Relaxed structures: Fd-3m LaRh2(100) on Fd-3m C(100)

2 cells of LaRh2(100) on 9 of C(100), with [010] along [011]; the film is strained by −1.0% and −1.0% in the plane and +1.5% along its normal. The learned potential PET-MAD placed the film on the substrate, for up to three pairs of terminations. DFT then relaxed up to 6 Å on each side of the interface, with the rest of the substrate held and the rest of the film rigid, and the same atoms of each slab alone.

The strained slab of Fd-3m LaRh2(100) alone (14 La and 28 Rh atoms), relaxed in r2SCAN+rVV10:
42
Lattice="7.5494 0 0 0 7.5494 0 0 0 25.6" pbc="T T F"
Rh 3.435 0.302 6.709
Rh 1.516 2.204 6.706
Rh 7.21 4.077 6.709
Rh 5.291 5.979 6.706
La 6.245 1.255 7.033
La 2.47 5.03 7.033
Rh 1.496 0.274 8.436
Rh 3.452 2.237 8.435
Rh 5.271 4.048 8.436
Rh 7.227 6.011 8.435
La 0.587 3.141 9.339
La 4.362 6.915 9.339
Rh 7.171 0.334 10.315
Rh 5.331 2.17 10.309
Rh 3.397 4.109 10.315
Rh 1.556 5.945 10.309
La 2.477 1.255 11.265
La 6.251 5.03 11.265
Rh 5.31 0.314 12.276
Rh 7.191 2.201 12.271
Rh 1.535 4.088 12.276
Rh 3.416 5.976 12.271
La 4.364 3.143 13.24
La 0.589 6.918 13.24
Rh 3.419 0.308 14.223
Rh 1.537 2.195 14.215
Rh 7.193 4.083 14.223
Rh 5.311 5.969 14.215
La 6.249 1.252 15.138
La 2.474 5.026 15.138
Rh 1.524 0.308 16.177
Rh 3.423 2.196 16.18
Rh 5.299 4.083 16.177
Rh 7.198 5.97 16.18
La 0.586 3.135 17.015
La 4.361 6.91 17.015
Rh 7.149 0.341 18.032
Rh 5.356 2.161 18.022
Rh 3.374 4.116 18.032
Rh 1.581 5.936 18.022
La 2.475 1.242 18.921
La 6.249 5.016 18.921

The interface (144 C, 18 H, 14 La and 28 Rh atoms), relaxed in r2SCAN+rVV10:
204
Lattice="7.5494 0 0 0 7.5494 0 0 0 40.96" pbc="T T F"
H 2.271 1.26 6.582
H 4.787 1.26 6.582
H 7.304 1.26 6.582
H 2.271 3.776 6.582
H 4.787 3.776 6.582
H 7.304 3.776 6.582
H 2.271 6.293 6.582
H 4.787 6.293 6.582
H 7.304 6.293 6.582
H 1.154 1.255 7.347
H 3.671 1.255 7.347
H 6.187 1.255 7.347
H 1.154 3.772 7.347
H 3.671 3.772 7.347
H 6.187 3.772 7.347
H 1.154 6.288 7.347
H 3.671 6.288 7.347
H 6.187 6.288 7.347
C 0.148 1.259 7.599
C 2.665 1.259 7.599
C 5.181 1.259 7.599
C 0.148 3.775 7.599
C 2.665 3.775 7.599
C 5.181 3.775 7.599
C 0.148 6.292 7.599
C 2.665 6.292 7.599
C 5.181 6.292 7.599
C 2.511 0.001 8.434
C 5.028 0.001 8.434
C 7.544 0.001 8.434
C 2.511 2.517 8.434
C 5.028 2.517 8.434
C 7.544 2.517 8.434
C 2.511 5.034 8.434
C 5.028 5.034 8.434
C 7.544 5.034 8.434
C 1.256 0 9.333
C 3.773 0 9.333
C 6.289 0 9.333
C 1.256 2.517 9.333
C 3.773 2.517 9.333
C 6.289 2.517 9.333
C 1.256 5.033 9.333
C 3.773 5.033 9.333
C 6.289 5.033 9.333
C 1.259 1.258 10.216
C 3.775 1.258 10.216
C 6.292 1.258 10.216
C 1.259 3.775 10.216
C 3.775 3.775 10.216
C 6.292 3.775 10.216
C 1.259 6.291 10.216
C 3.775 6.291 10.216
C 6.292 6.291 10.216
C 0 1.258 11.104
C 2.516 1.258 11.104
C 5.033 1.258 11.104
C 0 3.774 11.104
C 2.516 3.774 11.104
C 5.033 3.774 11.104
C 0 6.291 11.104
C 2.516 6.291 11.104
C 5.033 6.291 11.104
C 0 0 11.99
C 2.517 0 11.99
C 5.033 0 11.99
C 0 2.517 11.99
C 2.517 2.517 11.99
C 5.033 2.517 11.99
C 0 5.033 11.99
C 2.517 5.033 11.99
C 5.033 5.033 11.99
C 1.258 0 12.88
C 3.775 0 12.88
C 6.291 0 12.88
C 1.258 2.517 12.88
C 3.775 2.517 12.88
C 6.291 2.517 12.88
C 1.258 5.033 12.88
C 3.775 5.033 12.88
C 6.291 5.033 12.88
C 1.258 1.258 13.77
C 3.775 1.258 13.77
C 6.291 1.258 13.77
C 1.258 3.775 13.77
C 3.775 3.775 13.77
C 6.291 3.775 13.77
C 1.258 6.291 13.77
C 3.775 6.291 13.77
C 6.291 6.291 13.77
C 0 1.258 14.66
C 2.517 1.258 14.66
C 5.033 1.258 14.66
C 0 3.775 14.66
C 2.517 3.775 14.66
C 5.033 3.775 14.66
C 0 6.291 14.66
C 2.517 6.291 14.66
C 5.033 6.291 14.66
C 0 0 15.549
C 2.517 0 15.549
C 5.033 0 15.549
C 0 2.517 15.549
C 2.517 2.517 15.549
C 5.033 2.517 15.549
C 0 5.033 15.549
C 2.517 5.033 15.549
C 5.033 5.033 15.549
C 1.258 0 16.439
C 3.775 0 16.439
C 6.291 0 16.439
C 1.258 2.517 16.439
C 3.775 2.517 16.439
C 6.291 2.517 16.439
C 1.258 5.033 16.439
C 3.775 5.033 16.439
C 6.291 5.033 16.439
C 3.769 1.256 17.314
C 6.295 1.256 17.309
C 3.762 3.777 17.31
C 6.293 3.776 17.31
C 3.769 6.293 17.319
C 6.304 6.291 17.315
C 1.262 1.257 17.353
C 1.261 3.775 17.353
C 1.258 6.291 17.362
C 5.031 1.259 18.149
C 5.022 3.767 18.142
C 5.036 6.289 18.148
C 7.541 1.259 18.24
C 7.54 3.771 18.245
C 2.529 1.26 18.266
C 2.527 3.783 18.259
C 0.001 6.293 18.269
C 2.523 6.289 18.273
C 5.036 0.002 18.985
C 5.023 2.517 18.993
C 5.034 5.019 18.977
C 7.508 2.506 19.133
C 7.531 0.015 19.168
C 2.546 2.535 19.16
C 2.543 5.028 19.187
C 7.515 5.023 19.166
C 2.568 7.549 19.186
C 6.204 5.02 19.947
C 3.888 0.002 19.991
C 6.196 0.01 19.973
C 1.228 2.525 20.037
C 3.867 2.524 20.011
C 6.193 2.519 19.957
C 3.893 5.01 19.995
C 1.272 0.004 20.131
C 1.242 5.038 20.132
C 5.816 6.254 20.732
C 4.235 1.246 20.794
C 5.804 1.287 20.779
C 4.26 3.765 20.835
C 5.921 3.778 20.772
C 4.315 6.291 20.762
C 1.384 1.326 20.882
C 1.09 3.713 20.949
C 1.244 6.307 20.954
La 7.246 0.223 22.419
Rh 7.259 3.953 22.469
La 2.698 5.014 22.451
Rh 1.678 2.168 22.642
Rh 3.701 0.463 22.799
Rh 5.385 5.917 22.798
La 4.968 2.711 23.191
La 1.071 6.5 24.677
Rh 7.511 2.039 24.934
Rh 5.65 0.07 24.966
Rh 1.826 3.834 25.025
Rh 3.759 5.816 25.071
La 2.946 1.32 25.755
La 6.318 4.643 25.87
Rh 7.513 0.121 26.906
Rh 5.613 1.967 26.873
Rh 3.745 3.858 26.916
Rh 1.866 5.722 27.086
La 0.879 2.957 27.887
La 4.654 6.731 27.887
Rh 1.819 0.127 28.851
Rh 3.713 2.015 28.857
Rh 5.594 3.902 28.851
Rh 7.488 5.789 28.857
La 6.539 1.071 29.873
La 2.764 4.846 29.873
Rh 3.693 0.138 30.804
Rh 1.84 1.988 30.814
Rh 7.467 3.912 30.804
Rh 5.615 5.762 30.814
La 4.646 2.951 31.816
La 0.872 6.726 31.816
Rh 5.562 0.091 32.702
Rh 7.513 2.044 32.7
Rh 1.788 3.865 32.702
Rh 3.739 5.819 32.7
La 2.757 1.067 34.062
La 6.532 4.841 34.062
Rh 7.499 0.113 34.446
Rh 3.725 3.888 34.446
Rh 5.585 2.014 34.45
Rh 1.811 5.789 34.45

The strained slab of Fd-3m LaRh2(100) alone (14 La and 28 Rh atoms), relaxed in r2SCAN+rVV10:
42
Lattice="7.5494 0 0 0 7.5494 0 0 0 25.6" pbc="T T F"
La 5.983 0.448 6.53
La 2.183 4.197 6.515
Rh 3.719 0.133 7.647
Rh 1.885 1.943 7.649
Rh 7.478 3.894 7.646
Rh 5.672 5.733 7.65
La 4.71 2.96 8.653
La 0.946 6.724 8.653
Rh 7.473 1.937 9.521
Rh 3.699 5.714 9.516
Rh 5.586 0.052 9.586
Rh 1.808 3.825 9.577
La 2.8 1.038 10.567
La 6.574 4.814 10.567
Rh 7.5 0.074 11.474
Rh 5.609 1.966 11.475
Rh 3.724 3.849 11.473
Rh 1.834 5.739 11.473
La 0.892 2.905 12.449
La 4.667 6.68 12.449
Rh 1.832 0.076 13.413
Rh 3.726 1.964 13.419
Rh 5.606 3.851 13.413
Rh 7.5 5.738 13.419
La 6.551 1.02 14.435
La 2.777 4.795 14.435
Rh 3.705 0.087 15.367
Rh 1.853 1.937 15.376
Rh 7.48 3.861 15.367
Rh 5.627 5.711 15.376
La 4.659 2.901 16.378
La 0.884 6.675 16.378
Rh 5.575 0.04 17.264
Rh 7.526 1.993 17.262
Rh 1.8 3.814 17.264
Rh 3.751 5.768 17.262
La 2.77 1.016 18.624
La 6.545 4.79 18.624
Rh 7.512 0.062 19.008
Rh 5.598 1.963 19.012
Rh 3.737 3.837 19.008
Rh 1.823 5.738 19.012

The strained slab of Fd-3m LaRh2(100) alone (14 La and 28 Rh atoms), relaxed in r2SCAN+rVV10:
42
Lattice="7.5494 0 0 0 7.5494 0 0 0 25.92" pbc="T T F"
Rh 3.584 2.91 6.592
Rh 5.528 4.511 6.591
La 6.577 2.001 7.033
La 2.53 5.425 7.035
Rh 3.598 0.891 8.224
Rh 5.515 6.529 8.229
Rh 1.662 2.694 8.27
Rh 7.452 4.729 8.266
La 4.557 3.714 9.236
La 0.784 7.49 9.225
Rh 5.508 0.906 10.055
Rh 7.344 2.793 10.11
Rh 1.768 4.644 10.107
Rh 3.603 6.528 10.061
La 2.671 1.809 11.117
La 6.447 5.62 11.117
Rh 7.39 0.883 12.048
Rh 3.616 4.657 12.048
Rh 5.506 2.766 12.056
Rh 1.731 6.541 12.056
La 0.787 3.712 13.021
La 4.562 7.487 13.021
Rh 1.727 0.883 13.986
Rh 3.621 2.77 13.991
Rh 5.502 4.657 13.986
Rh 7.395 6.545 13.991
La 6.393 1.878 14.964
La 2.618 5.652 14.964
Rh 3.619 0.891 15.948
Rh 7.394 4.666 15.948
Rh 1.746 2.748 15.958
Rh 5.52 6.523 15.958
La 0.724 0.073 16.892
La 4.498 3.847 16.892
Rh 5.503 0.895 17.764
Rh 7.341 2.817 17.815
Rh 1.729 4.67 17.764
Rh 3.566 6.592 17.815
La 2.752 1.891 19.085
La 6.527 5.666 19.085
Rh 5.124 2.89 19.38
Rh 1.349 6.665 19.38
